Relaxed crystal structures

Ge5SeS4 (C2/m), relaxed in r2SCAN+rVV10:
{"group": "C2/m", "cell": {"a": 12.691, "b": 3.835, "c": 9.4, "beta": 119.48}, "sites": [["Ge", "2a", 0, 0, 0], ["Ge", "4i", 0.2039, 0, 0.8036], ["Ge", "4i", 0.4, 0, 0.6102], ["Se", "2c", 0, 0, 0.5], ["S", "4i", 0.2006, 0, 0.2943], ["S", "4i", 0.4039, 0, 0.1036]]}

Ge5SeS4 (P21/c), relaxed in r2SCAN+rVV10:
{"group": "P2_1/c", "cell": {"a": 8.543, "b": 10.66, "c": 11.797, "beta": 126.32}, "sites": [["Ge", "4e", 0.0358, 0.1199, 0.1064], ["Ge", "4e", 0.1746, 0.6251, 0.206], ["Ge", "4e", 0.2273, 0.1254, 0.9022], ["Ge", "4e", 0.3835, 0.6248, 0.9997], ["Ge", "4e", 0.4263, 0.1276, 0.702], ["Se", "4e", 0.0525, 0.648, 0.9515], ["S", "4e", 0.144, 0.1527, 0.3461], ["S", "4e", 0.261, 0.6535, 0.7564], ["S", "4e", 0.3465, 0.151, 0.1468], ["S", "4e", 0.4611, 0.6537, 0.5563]]}

Ge3TeSe2 (P3m1), relaxed in HSEsol:
{"group": "P3m1", "cell": {"a": 3.98, "c": 10.324}, "sites": [["Ge", "1a", 0, 0, 0], ["Ge", "1b", "1/3", "2/3", 0.322], ["Ge", "1c", "2/3", "1/3", 0.6805], ["Te", "1a", 0, 0, 0.471], ["Se", "1b", "1/3", "2/3", 0.8057], ["Se", "1c", "2/3", "1/3", 0.1263]]}
